Relaxed structures from a DFT study of Mo(NtBu)2(NMe2)2 adsorbed on TiN(111), with a full layer of O in the places of the next N

They can include metastable forms and reference structures, such as a clean host or a free molecule. Learned potentials proposed many of the starting structures, and made any amorphous part.

A slab (C12H30MoN61O38Ti76), relaxed in r2SCAN+rVV10 with the first 76 atoms held:
218
Lattice="13.0203 0 0 -6.5102 11.2759 0 0 0 33" pbc="T T F"
O 1.713 0.198 5
O 6.853 0.791 5
O 11.992 1.385 5
O 4.112 1.978 5
O 9.251 2.572 5
O 1.371 3.165 5
O 6.51 3.759 5
O -1.371 4.352 5
O 3.769 4.946 5
O 8.909 5.539 5
O 1.028 6.133 5
O 6.168 6.726 5
O -1.713 7.319 5
O 3.426 7.913 5
O -4.454 8.506 5
O 0.685 9.1 5
O 5.825 9.693 5
O -2.056 10.287 5
O 3.084 10.88 5
Ti 3.426 0.396 5.95
Ti 8.566 0.989 5.95
Ti 0.685 1.583 5.95
Ti 5.825 2.176 5.95
Ti 10.964 2.769 5.95
Ti 3.084 3.363 5.95
Ti 8.223 3.957 5.95
Ti 0.343 4.55 5.95
Ti 5.482 5.143 5.95
Ti -2.398 5.737 5.95
Ti 2.741 6.33 5.95
Ti 7.881 6.924 5.95
Ti 0 7.517 5.95
Ti 5.14 8.111 5.95
Ti -2.741 8.704 5.95
Ti 2.398 9.298 5.95
Ti -5.482 9.891 5.95
Ti -0.343 10.485 5.95
Ti 4.797 11.078 5.95
N 0 0 7.17
N 5.14 0.594 7.17
N 10.279 1.187 7.17
N 2.398 1.78 7.17
N 7.538 2.374 7.17
N -0.343 2.967 7.17
N 4.797 3.561 7.17
N 9.937 4.154 7.17
N 2.056 4.748 7.17
N 7.195 5.341 7.17
N -0.685 5.935 7.17
N 4.454 6.528 7.17
N -3.426 7.122 7.17
N 1.713 7.715 7.17
N 6.853 8.309 7.17
N -1.028 8.902 7.17
N 4.112 9.495 7.17
N -3.769 10.089 7.17
N 1.371 10.682 7.17
Ti 1.713 0.198 8.389
Ti 6.853 0.791 8.389
Ti 11.992 1.385 8.389
Ti 4.112 1.978 8.389
Ti 9.251 2.572 8.389
Ti 1.371 3.165 8.389
Ti 6.51 3.759 8.389
Ti -1.371 4.352 8.389
Ti 3.769 4.946 8.389
Ti 8.909 5.539 8.389
Ti 1.028 6.133 8.389
Ti 6.168 6.726 8.389
Ti -1.713 7.319 8.389
Ti 3.426 7.913 8.389
Ti -4.454 8.506 8.389
Ti 0.685 9.1 8.389
Ti 5.825 9.693 8.389
Ti -2.056 10.287 8.389
Ti 3.084 10.88 8.389
N 3.417 0.399 9.61
N 8.55 0.986 9.597
N 0.685 1.581 9.609
N 5.824 2.176 9.606
N 10.973 2.768 9.612
N 3.08 3.355 9.613
N 8.228 3.955 9.611
N 0.344 4.54 9.61
N 5.478 5.139 9.611
N -2.398 5.734 9.607
N 2.748 6.346 9.597
N 7.879 6.929 9.61
N -0.001 7.51 9.61
N 5.142 8.112 9.607
N -2.73 8.69 9.598
N 2.407 9.299 9.61
N -5.486 9.898 9.613
N -0.348 10.49 9.611
N 4.806 11.085 9.61
Ti 5.111 0.603 10.82
Ti 10.239 1.183 10.788
Ti 7.529 2.371 10.815
Ti 4.786 3.548 10.83
Ti 9.951 4.148 10.827
Ti 2.073 4.784 10.783
Ti 7.196 5.342 10.795
Ti -0.678 5.907 10.816
Ti 4.457 6.536 10.817
Ti -3.421 7.113 10.816
Ti 1.71 7.721 10.814
Ti 6.85 8.323 10.83
Ti -1.019 8.902 10.816
Ti 4.137 9.516 10.819
Ti -3.745 10.053 10.781
Ti 1.369 10.675 10.812
Ti 0.016 0.038 10.877
Ti 2.357 1.774 10.871
Ti -0.315 2.934 10.876
N 1.744 0.153 12.016
N 11.945 1.379 12.024
N 1.391 3.212 12.018
N 6.844 0.79 12.059
N 4.119 1.977 12.054
N 9.249 2.561 12.05
N 6.507 3.758 12.059
N -1.371 4.354 12.053
N 3.763 4.955 12.053
N 8.907 5.538 12.056
N 1.039 6.133 12.054
N 6.171 6.724 12.059
N -1.709 7.313 12.057
N 3.432 7.915 12.056
N -4.443 8.506 12.054
N 0.683 9.099 12.059
N 5.824 9.688 12.055
N -2.059 10.274 12.052
N 3.078 10.887 12.051
Ti 3.396 0.391 13.206
Ti 10.987 2.74 13.22
Ti 3.049 3.355 13.206
Ti 0.362 4.524 13.216
Ti -5.47 9.916 13.216
Ti 4.814 11.104 13.217
Ti 8.606 0.996 13.32
Ti 5.798 2.168 13.345
Ti 8.23 3.957 13.279
Ti 5.484 5.135 13.297
Ti -2.377 5.715 13.318
Ti 2.733 6.293 13.336
Ti 7.876 6.921 13.3
Ti -0.003 7.511 13.3
Ti 5.152 8.136 13.323
Ti -2.766 8.73 13.334
Ti 2.407 9.29 13.275
Ti -0.335 10.49 13.298
O 5.141 0.589 14.228
O 10.284 1.188 14.247
O 7.534 2.366 14.229
O 4.801 3.56 14.226
O 9.934 4.156 14.216
O 2.055 4.741 14.247
O 7.196 5.338 14.233
O -0.685 5.938 14.226
O 4.453 6.533 14.23
O -3.419 7.118 14.229
O 1.718 7.711 14.229
O 6.854 8.3 14.229
O -1.032 8.899 14.229
O 4.11 9.488 14.227
O -3.771 10.092 14.247
O 1.373 10.685 14.229
O 2.422 1.783 14.353
O -0.368 3.001 14.389
O 6.499 11.236 14.386
Ti 0.678 1.58 14.811
H 3.057 10.257 16.188
H -1.739 4.759 16.301
H 9.078 3.384 16.353
H 2.828 0.608 16.578
H 9.396 0.672 16.682
H 2.508 2.981 16.716
N 0.939 1.553 16.844
H 5.105 9.044 16.777
H -5.036 10.771 16.813
H 0.879 3.672 16.903
C 3.201 10.961 17.008
C 1.896 0.452 17.129
C 1.539 2.862 17.212
C 8.994 3.609 17.415
C -1.909 4.975 17.354
H -2.513 5.882 17.424
N 4.603 10.976 17.398
H 8.404 4.521 17.527
C 5.103 9.642 17.695
N 11.145 2.608 17.768
H -0.947 5.161 17.837
H 8.471 2.789 17.911
H 2.58 10.634 17.853
Mo 12.165 1.217 17.963
C 10.385 3.808 18.03
H 6.124 9.683 18.079
H 2.111 0.416 18.201
H 1.686 2.916 18.295
H 4.469 9.143 18.438
C 10.277 4.038 19.537
N -0.27 0.966 19.601
H 9.725 4.959 19.733
H 9.751 3.208 20.014
H -1.751 4.127 19.982
H 1.631 2.329 20.925
H -4.749 11.074 20.875
C -0.058 0.973 21.023
H 6.804 10.11 21.094
H 0.069 3.133 21.151
C 0.664 2.262 21.427
C -5.711 11.03 21.388
H 4.564 11.26 21.408
H 10.992 1.751 21.472
C 11.603 0.884 21.724
H 0.836 2.283 22.506
H -5.528 11.001 22.464
H 11.737 0.85 22.807

A slab (C12H30MoN61O38Ti76), relaxed in r2SCAN+rVV10 with the first 76 atoms held:
218
Lattice="13.0203 0 0 -6.5102 11.2759 0 0 0 33" pbc="T T F"
O 1.713 0.198 5
O 6.853 0.791 5
O 11.992 1.385 5
O 4.112 1.978 5
O 9.251 2.572 5
O 1.371 3.165 5
O 6.51 3.759 5
O -1.371 4.352 5
O 3.769 4.946 5
O 8.909 5.539 5
O 1.028 6.133 5
O 6.168 6.726 5
O -1.713 7.319 5
O 3.426 7.913 5
O -4.454 8.506 5
O 0.685 9.1 5
O 5.825 9.693 5
O -2.056 10.287 5
O 3.084 10.88 5
Ti 3.426 0.396 5.95
Ti 8.566 0.989 5.95
Ti 0.685 1.583 5.95
Ti 5.825 2.176 5.95
Ti 10.964 2.769 5.95
Ti 3.084 3.363 5.95
Ti 8.223 3.957 5.95
Ti 0.343 4.55 5.95
Ti 5.482 5.143 5.95
Ti -2.398 5.737 5.95
Ti 2.741 6.33 5.95
Ti 7.881 6.924 5.95
Ti 0 7.517 5.95
Ti 5.14 8.111 5.95
Ti -2.741 8.704 5.95
Ti 2.398 9.298 5.95
Ti -5.482 9.891 5.95
Ti -0.343 10.485 5.95
Ti 4.797 11.078 5.95
N 0 0 7.17
N 5.14 0.594 7.17
N 10.279 1.187 7.17
N 2.398 1.78 7.17
N 7.538 2.374 7.17
N -0.343 2.967 7.17
N 4.797 3.561 7.17
N 9.937 4.154 7.17
N 2.056 4.748 7.17
N 7.195 5.341 7.17
N -0.685 5.935 7.17
N 4.454 6.528 7.17
N -3.426 7.122 7.17
N 1.713 7.715 7.17
N 6.853 8.309 7.17
N -1.028 8.902 7.17
N 4.112 9.495 7.17
N -3.769 10.089 7.17
N 1.371 10.682 7.17
Ti 1.713 0.198 8.389
Ti 6.853 0.791 8.389
Ti 11.992 1.385 8.389
Ti 4.112 1.978 8.389
Ti 9.251 2.572 8.389
Ti 1.371 3.165 8.389
Ti 6.51 3.759 8.389
Ti -1.371 4.352 8.389
Ti 3.769 4.946 8.389
Ti 8.909 5.539 8.389
Ti 1.028 6.133 8.389
Ti 6.168 6.726 8.389
Ti -1.713 7.319 8.389
Ti 3.426 7.913 8.389
Ti -4.454 8.506 8.389
Ti 0.685 9.1 8.389
Ti 5.825 9.693 8.389
Ti -2.056 10.287 8.389
Ti 3.084 10.88 8.389
N 3.417 0.399 9.61
N 8.55 0.986 9.598
N 0.684 1.581 9.609
N 5.823 2.176 9.606
N 10.974 2.769 9.611
N 3.079 3.355 9.612
N 8.228 3.954 9.611
N 0.344 4.539 9.609
N 5.479 5.138 9.61
N -2.398 5.734 9.607
N 2.747 6.347 9.597
N 7.879 6.929 9.611
N -0.002 7.51 9.611
N 5.141 8.111 9.607
N -2.73 8.69 9.597
N 2.407 9.299 9.611
N -5.486 9.898 9.613
N -0.348 10.49 9.612
N 4.806 11.085 9.61
Ti 5.11 0.604 10.821
Ti 10.239 1.185 10.784
Ti 7.528 2.37 10.815
Ti 4.784 3.548 10.831
Ti 9.951 4.147 10.828
Ti 2.072 4.785 10.783
Ti 7.195 5.342 10.795
Ti -0.677 5.905 10.818
Ti 4.459 6.534 10.815
Ti -3.419 7.112 10.816
Ti 1.71 7.722 10.814
Ti 6.849 8.325 10.831
Ti -1.021 8.901 10.815
Ti 4.137 9.517 10.82
Ti -3.745 10.052 10.781
Ti 1.367 10.674 10.812
Ti 0.017 0.038 10.878
Ti 2.356 1.774 10.87
Ti -0.315 2.934 10.877
N 1.744 0.15 12.013
N 11.944 1.378 12.02
N 1.391 3.214 12.014
N 6.843 0.79 12.059
N 4.118 1.976 12.053
N 9.249 2.56 12.051
N 6.506 3.758 12.059
N -1.37 4.353 12.053
N 3.763 4.955 12.053
N 8.907 5.537 12.056
N 1.038 6.132 12.055
N 6.17 6.723 12.059
N -1.71 7.314 12.058
N 3.429 7.916 12.056
N -4.443 8.508 12.055
N 0.685 9.099 12.061
N 5.826 9.69 12.054
N -2.06 10.274 12.053
N 3.078 10.887 12.052
Ti 3.392 0.391 13.204
Ti 10.992 2.739 13.215
Ti 3.046 3.354 13.202
Ti 0.362 4.52 13.219
Ti -5.472 9.92 13.22
Ti 4.819 11.106 13.214
Ti 8.606 0.995 13.321
Ti 5.795 2.168 13.344
Ti 8.232 3.956 13.285
Ti 5.481 5.134 13.296
Ti -2.376 5.714 13.317
Ti 2.733 6.291 13.331
Ti 7.875 6.921 13.298
Ti -0.005 7.509 13.298
Ti 5.152 8.133 13.316
Ti -2.767 8.73 13.337
Ti 2.408 9.291 13.296
Ti -0.338 10.49 13.296
O 5.137 0.59 14.23
O 10.285 1.185 14.248
O 7.531 2.366 14.226
O 4.797 3.558 14.229
O 9.932 4.154 14.211
O 2.055 4.74 14.248
O 7.196 5.337 14.233
O -0.685 5.936 14.227
O 4.452 6.533 14.231
O -3.42 7.117 14.229
O 1.718 7.713 14.231
O 6.856 8.301 14.223
O -1.033 8.899 14.229
O 4.107 9.491 14.216
O -3.772 10.093 14.249
O 1.373 10.684 14.229
O 2.4 1.778 14.344
O -0.36 2.989 14.402
O 6.5 11.249 14.406
Ti 0.681 1.582 14.879
H 9.653 2.537 16.193
H 5.665 9.399 16.22
H -1.728 4.636 16.271
H 3.524 10.968 16.281
H 3.006 0.723 16.588
H 2.677 3.066 16.551
N 1.119 1.657 16.899
H 8.431 3.605 16.889
H 1.078 3.781 16.858
H 4.676 8.114 16.916
H 2.653 9.584 16.948
H -4.856 10.876 16.866
H -3.047 5.559 16.992
C 9.246 2.918 17.127
C 1.76 2.979 17.141
C 2.088 0.557 17.16
C -2.206 4.899 17.213
C 5.311 8.97 17.155
C 3.263 10.452 17.204
H 8.841 2.079 17.696
H 6.173 8.623 17.728
H -1.486 5.438 17.832
H 2.67 11.126 17.824
C 10.324 3.638 17.935
C 4.52 10.012 17.954
N -1.542 2.787 18.111
H 2.347 0.518 18.224
H 2.022 3.088 18.201
N 5.405 11.135 18.158
Mo -0.437 1.459 18.336
H 8.922 4.651 19.224
H 3.492 8.588 19.208
C 9.79 3.996 19.327
C 4.148 9.452 19.332
H 9.485 3.095 19.862
H -2.47 4.515 19.913
H 5.04 9.136 19.875
H 3.624 10.206 19.923
N 0.299 1.603 20.139
H 0.071 3.689 20.248
H -5.92 10.816 20.401
C 0.322 2.847 20.891
C 0.624 0.462 20.978
H 1.32 3.016 21.313
H 1.632 0.576 21.398
H -0.392 2.814 21.724
H -0.079 0.38 21.817

A slab (C12H30MoN61O38Ti76), relaxed in r2SCAN+rVV10 with the first 76 atoms held:
218
Lattice="13.0203 0 0 -6.5102 11.2759 0 0 0 33" pbc="T T F"
O 1.713 0.198 5
O 6.853 0.791 5
O 11.992 1.385 5
O 4.112 1.978 5
O 9.251 2.572 5
O 1.371 3.165 5
O 6.51 3.759 5
O -1.371 4.352 5
O 3.769 4.946 5
O 8.909 5.539 5
O 1.028 6.133 5
O 6.168 6.726 5
O -1.713 7.319 5
O 3.426 7.913 5
O -4.454 8.506 5
O 0.685 9.1 5
O 5.825 9.693 5
O -2.056 10.287 5
O 3.084 10.88 5
Ti 3.426 0.396 5.95
Ti 8.566 0.989 5.95
Ti 0.685 1.583 5.95
Ti 5.825 2.176 5.95
Ti 10.964 2.769 5.95
Ti 3.084 3.363 5.95
Ti 8.223 3.957 5.95
Ti 0.343 4.55 5.95
Ti 5.482 5.143 5.95
Ti -2.398 5.737 5.95
Ti 2.741 6.33 5.95
Ti 7.881 6.924 5.95
Ti 0 7.517 5.95
Ti 5.14 8.111 5.95
Ti -2.741 8.704 5.95
Ti 2.398 9.298 5.95
Ti -5.482 9.891 5.95
Ti -0.343 10.485 5.95
Ti 4.797 11.078 5.95
N 0 0 7.17
N 5.14 0.594 7.17
N 10.279 1.187 7.17
N 2.398 1.78 7.17
N 7.538 2.374 7.17
N -0.343 2.967 7.17
N 4.797 3.561 7.17
N 9.937 4.154 7.17
N 2.056 4.748 7.17
N 7.195 5.341 7.17
N -0.685 5.935 7.17
N 4.454 6.528 7.17
N -3.426 7.122 7.17
N 1.713 7.715 7.17
N 6.853 8.309 7.17
N -1.028 8.902 7.17
N 4.112 9.495 7.17
N -3.769 10.089 7.17
N 1.371 10.682 7.17
Ti 1.713 0.198 8.389
Ti 6.853 0.791 8.389
Ti 11.992 1.385 8.389
Ti 4.112 1.978 8.389
Ti 9.251 2.572 8.389
Ti 1.371 3.165 8.389
Ti 6.51 3.759 8.389
Ti -1.371 4.352 8.389
Ti 3.769 4.946 8.389
Ti 8.909 5.539 8.389
Ti 1.028 6.133 8.389
Ti 6.168 6.726 8.389
Ti -1.713 7.319 8.389
Ti 3.426 7.913 8.389
Ti -4.454 8.506 8.389
Ti 0.685 9.1 8.389
Ti 5.825 9.693 8.389
Ti -2.056 10.287 8.389
Ti 3.084 10.88 8.389
N 3.417 0.399 9.611
N 8.55 0.985 9.597
N 0.685 1.581 9.609
N 5.823 2.176 9.606
N 10.974 2.77 9.611
N 3.079 3.356 9.613
N 8.228 3.956 9.611
N 0.344 4.54 9.61
N 5.479 5.138 9.61
N -2.398 5.734 9.608
N 2.748 6.346 9.597
N 7.88 6.928 9.611
N -0.001 7.511 9.612
N 5.141 8.111 9.607
N -2.731 8.69 9.598
N 2.406 9.298 9.61
N -5.486 9.898 9.612
N -0.348 10.489 9.611
N 4.806 11.085 9.609
Ti 5.113 0.604 10.823
Ti 10.24 1.186 10.784
Ti 7.53 2.372 10.813
Ti 4.786 3.547 10.829
Ti 9.95 4.147 10.83
Ti 2.071 4.786 10.784
Ti 7.194 5.343 10.797
Ti -0.679 5.907 10.818
Ti 4.459 6.534 10.815
Ti -3.419 7.112 10.819
Ti 1.711 7.72 10.816
Ti 6.85 8.323 10.829
Ti -1.022 8.902 10.814
Ti 4.134 9.517 10.819
Ti -3.745 10.053 10.782
Ti 1.367 10.672 10.809
Ti 0.017 0.036 10.877
Ti 2.357 1.775 10.871
Ti -0.314 2.935 10.874
N 1.744 0.153 12.016
N 11.944 1.379 12.019
N 9.249 2.564 12.047
N 1.391 3.211 12.018
N 3.078 10.882 12.047
N 6.844 0.79 12.056
N 4.119 1.976 12.053
N 6.507 3.758 12.059
N -1.372 4.356 12.056
N 3.764 4.956 12.052
N 8.909 5.537 12.059
N 1.038 6.132 12.055
N 6.17 6.723 12.058
N -1.71 7.312 12.061
N 3.428 7.916 12.057
N -4.443 8.506 12.054
N 0.685 9.1 12.061
N 5.825 9.69 12.052
N -2.059 10.273 12.054
Ti 3.395 0.39 13.208
Ti 10.987 2.737 13.216
Ti 3.05 3.355 13.203
Ti 0.364 4.523 13.217
Ti -5.47 9.915 13.217
Ti 4.815 11.103 13.216
Ti 8.604 0.995 13.292
Ti 5.798 2.17 13.345
Ti 8.23 3.953 13.284
Ti 5.484 5.138 13.299
Ti -2.377 5.712 13.335
Ti 2.734 6.294 13.335
Ti 7.875 6.92 13.297
Ti -0.006 7.509 13.293
Ti 5.153 8.134 13.305
Ti -2.765 8.73 13.334
Ti 2.41 9.293 13.303
Ti -0.337 10.489 13.301
O 5.143 0.59 14.228
O 10.287 1.188 14.228
O 7.534 2.364 14.231
O 4.801 3.56 14.227
O 9.932 4.152 14.229
O 2.057 4.741 14.248
O 7.195 5.338 14.233
O -0.685 5.936 14.23
O 4.452 6.532 14.23
O -3.421 7.117 14.23
O 1.719 7.713 14.229
O 6.854 8.301 14.224
O -1.032 8.901 14.229
O 4.105 9.495 14.225
O 1.373 10.684 14.228
O -3.774 10.093 14.25
O 2.424 1.786 14.35
O -0.368 2.991 14.388
O 6.496 11.235 14.387
Ti 0.683 1.576 14.814
H 8.757 1.206 16.275
H 4.776 8.497 16.381
H 2.052 3.431 16.547
H 9.806 3.355 16.647
H 7.32 8.714 16.61
H 3.209 11.018 16.553
H -4.514 11.065 16.729
H 3.029 1.234 16.766
N 0.945 1.634 16.847
C 9.397 0.684 16.989
H 0.363 3.672 17.015
C 2.12 0.779 17.17
C 1.244 3.05 17.181
N 10.546 1.517 17.321
C 4.721 8.327 17.455
C 10.171 2.901 17.576
H 4.802 7.254 17.641
C 7.214 8.554 17.684
H 3.749 8.675 17.81
N 5.751 10.464 17.827
H 8.805 0.488 17.892
Mo 12.273 0.922 17.947
H -1.991 3.482 17.92
H 7.294 7.481 17.875
H 1.546 3.126 18.229
H -4.992 9.06 18.207
C 5.855 9.066 18.174
H 2.222 0.674 18.255
H 9.381 2.961 18.336
N -0.466 1.536 19.567
C 5.73 8.9 19.689
H 5.815 7.845 19.956
H 4.762 9.269 20.033
H 6.518 9.455 20.201
H 0.405 3.769 20.734
H 1.831 1.673 20.942
H -1.352 3.657 20.916
C -0.336 1.743 20.984
H 1.062 0.108 21.251
H 10.572 1.416 21.332
C -0.399 3.251 21.259
C 1.007 1.178 21.458
H 5.056 11.236 21.503
C 11.527 1.033 21.694
H -0.298 3.449 22.328
H 1.13 1.333 22.532
H 11.586 1.201 22.772

A slab (C12H30MoN61O38Ti76), relaxed in r2SCAN+rVV10 with the first 76 atoms held:
218
Lattice="13.0203 0 0 -6.5102 11.2759 0 0 0 33" pbc="T T F"
O 1.713 0.198 5
O 6.853 0.791 5
O 11.992 1.385 5
O 4.112 1.978 5
O 9.251 2.572 5
O 1.371 3.165 5
O 6.51 3.759 5
O -1.371 4.352 5
O 3.769 4.946 5
O 8.909 5.539 5
O 1.028 6.133 5
O 6.168 6.726 5
O -1.713 7.319 5
O 3.426 7.913 5
O -4.454 8.506 5
O 0.685 9.1 5
O 5.825 9.693 5
O -2.056 10.287 5
O 3.084 10.88 5
Ti 3.426 0.396 5.95
Ti 8.566 0.989 5.95
Ti 0.685 1.583 5.95
Ti 5.825 2.176 5.95
Ti 10.964 2.769 5.95
Ti 3.084 3.363 5.95
Ti 8.223 3.957 5.95
Ti 0.343 4.55 5.95
Ti 5.482 5.143 5.95
Ti -2.398 5.737 5.95
Ti 2.741 6.33 5.95
Ti 7.881 6.924 5.95
Ti 0 7.517 5.95
Ti 5.14 8.111 5.95
Ti -2.741 8.704 5.95
Ti 2.398 9.298 5.95
Ti -5.482 9.891 5.95
Ti -0.343 10.485 5.95
Ti 4.797 11.078 5.95
N 0 0 7.17
N 5.14 0.594 7.17
N 10.279 1.187 7.17
N 2.398 1.78 7.17
N 7.538 2.374 7.17
N -0.343 2.967 7.17
N 4.797 3.561 7.17
N 9.937 4.154 7.17
N 2.056 4.748 7.17
N 7.195 5.341 7.17
N -0.685 5.935 7.17
N 4.454 6.528 7.17
N -3.426 7.122 7.17
N 1.713 7.715 7.17
N 6.853 8.309 7.17
N -1.028 8.902 7.17
N 4.112 9.495 7.17
N -3.769 10.089 7.17
N 1.371 10.682 7.17
Ti 1.713 0.198 8.389
Ti 6.853 0.791 8.389
Ti 11.992 1.385 8.389
Ti 4.112 1.978 8.389
Ti 9.251 2.572 8.389
Ti 1.371 3.165 8.389
Ti 6.51 3.759 8.389
Ti -1.371 4.352 8.389
Ti 3.769 4.946 8.389
Ti 8.909 5.539 8.389
Ti 1.028 6.133 8.389
Ti 6.168 6.726 8.389
Ti -1.713 7.319 8.389
Ti 3.426 7.913 8.389
Ti -4.454 8.506 8.389
Ti 0.685 9.1 8.389
Ti 5.825 9.693 8.389
Ti -2.056 10.287 8.389
Ti 3.084 10.88 8.389
N 3.427 0.394 9.607
N 8.566 0.989 9.607
N 0.685 1.582 9.607
N 5.825 2.175 9.607
N 10.964 2.769 9.607
N 3.084 3.362 9.606
N 8.224 3.956 9.607
N 0.343 4.549 9.607
N 5.483 5.143 9.606
N -2.399 5.736 9.607
N 2.741 6.33 9.606
N 7.881 6.923 9.607
N 0 7.517 9.607
N 5.14 8.11 9.607
N -2.741 8.703 9.607
N 2.399 9.297 9.607
N -5.482 9.89 9.607
N -0.342 10.484 9.607
N 4.797 11.077 9.607
Ti 5.14 0.592 10.815
Ti 10.279 1.185 10.815
Ti 2.399 1.779 10.812
Ti 7.538 2.372 10.815
Ti -0.343 2.966 10.813
Ti 4.798 3.56 10.814
Ti 9.937 4.153 10.815
Ti 2.056 4.746 10.813
Ti 7.196 5.34 10.813
Ti -0.686 5.933 10.813
Ti 4.455 6.527 10.814
Ti -3.427 7.12 10.815
Ti 1.713 7.714 10.812
Ti 6.853 8.308 10.815
Ti -1.028 8.901 10.814
Ti 4.113 9.494 10.815
Ti -3.768 10.087 10.815
Ti 1.371 10.681 10.814
Ti -6.51 11.274 10.814
N 1.713 0.195 12.055
N 6.854 0.789 12.057
N 11.993 1.383 12.057
N 4.113 1.976 12.054
N 9.253 2.568 12.057
N 1.37 3.163 12.054
N 6.511 3.756 12.055
N -1.371 4.35 12.056
N 3.77 4.943 12.053
N 8.91 5.537 12.055
N 1.028 6.13 12.053
N 6.168 6.724 12.054
N -1.713 7.317 12.057
N 3.428 7.912 12.054
N -4.453 8.505 12.057
N 0.686 9.098 12.055
N 5.826 9.692 12.057
N -2.055 10.284 12.057
N 3.085 10.879 12.057
Ti 3.431 0.391 13.293
Ti 8.569 0.985 13.3
Ti 0.689 1.579 13.296
Ti 5.829 2.172 13.296
Ti 10.968 2.766 13.3
Ti 3.09 3.36 13.288
Ti 8.227 3.952 13.29
Ti 0.347 4.546 13.295
Ti 5.484 5.138 13.287
Ti -2.395 5.733 13.3
Ti 2.748 6.325 13.288
Ti 7.886 6.919 13.29
Ti 0.004 7.513 13.295
Ti 5.144 8.106 13.296
Ti -2.738 8.7 13.299
Ti 2.403 9.294 13.293
Ti -5.479 9.885 13.297
Ti -0.339 10.48 13.297
Ti 4.802 11.073 13.298
O 0.002 -0.001 14.23
O 5.141 0.591 14.228
O 10.28 1.184 14.229
O 2.397 1.778 14.218
O 7.537 2.373 14.231
O -0.341 2.965 14.227
O 4.798 3.558 14.231
O 9.937 4.151 14.228
O 2.057 4.745 14.225
O 7.194 5.338 14.226
O -0.684 5.931 14.227
O 4.455 6.526 14.23
O -3.426 7.118 14.229
O 1.713 7.711 14.217
O 6.853 8.303 14.231
O -1.025 8.897 14.23
O 4.113 9.492 14.227
O -3.768 10.088 14.23
O 1.372 10.678 14.23
H 6.599 3.976 16.348
H 6.347 6.432 16.303
H 3.97 2.011 16.386
H 1.797 3.429 16.427
H 1.497 6.032 16.404
H 3.309 7.9 16.365
H 3 0.583 16.787
H 0.882 1.968 16.839
H 0.292 7.256 16.841
H 2.05 9.072 16.792
C 3.556 1.425 17.207
C 1.033 6.558 17.239
C 2.784 8.37 17.197
C 1.45 2.806 17.251
C 6.551 4.029 17.444
C 6.283 6.422 17.398
H 5.653 7.251 17.717
H 4.382 1.034 17.805
H 6.133 3.097 17.819
H 7.582 4.131 17.81
H 7.3 6.576 17.786
H 3.509 8.927 17.794
H 0.786 3.404 17.877
N 5.745 5.159 17.863
H 0.521 5.824 17.864
C 2.636 2.297 18.071
C 2.089 7.304 18.055
N 3.105 6.394 18.513
N 3.423 3.4 18.557
H 1.555 0.635 18.938
Mo 4.079 4.988 18.909
H 0.67 8.664 18.963
C 2.137 1.494 19.278
C 1.441 7.958 19.281
H 2.978 1.13 19.87
H 1.505 2.117 19.914
H 0.98 7.199 19.916
H 2.187 8.497 19.867
N 4.423 5.046 20.855
H 4.395 7.141 20.932
H 4.455 2.971 21.134
C 4.543 6.287 21.591
C 4.577 3.887 21.708
H 5.534 6.373 22.056
H 5.569 3.877 22.18
H 3.796 6.335 22.397
H 3.831 3.898 22.517

The free adsorbate (C12H30MoN4), relaxed in r2SCAN+rVV10:
47
C12H30MoN4
Mo 0.199 -0.438 -0.598
C -0.74 3.39 -0.922
C -1.58 2.169 -0.53
C -2.858 2.116 -1.376
C -1.94 2.237 0.956
N -0.812 0.984 -0.801
H -0.477 3.346 -1.98
H 0.181 3.416 -0.339
H -1.298 4.312 -0.741
H -3.449 1.238 -1.113
H -3.465 3.009 -1.208
H -2.608 2.06 -2.436
H -1.033 2.26 1.562
H -2.523 1.359 1.242
H -2.528 3.132 1.171
C -0.49 -0.8 3.167
C 0.873 -0.793 2.468
C 1.649 0.477 2.832
C 1.678 -2.032 2.883
N 0.682 -0.835 1.043
H -1.065 0.08 2.878
H -1.055 -1.689 2.883
H -0.364 -0.797 4.252
H 2.611 0.493 2.318
H 1.085 1.361 2.53
H 1.826 0.524 3.909
H 1.137 -2.941 2.614
H 1.849 -2.035 3.961
H 2.644 -2.043 2.377
C -0.631 -3.336 -0.849
N -0.818 -1.972 -1.295
C -1.839 -1.87 -2.317
H -0.298 -3.982 -1.673
H 0.115 -3.381 -0.057
H -1.573 -3.755 -0.465
H -1.561 -2.442 -3.214
H -1.99 -0.832 -2.606
H -2.796 -2.274 -1.955
C 1.937 0.755 -2.771
N 1.855 -0.108 -1.612
C 3.132 -0.711 -1.295
H 0.975 1.223 -2.97
H 2.238 0.191 -3.666
H 2.684 1.547 -2.617
H 3.898 0.061 -1.128
H 3.486 -1.349 -2.117
H 3.056 -1.322 -0.397
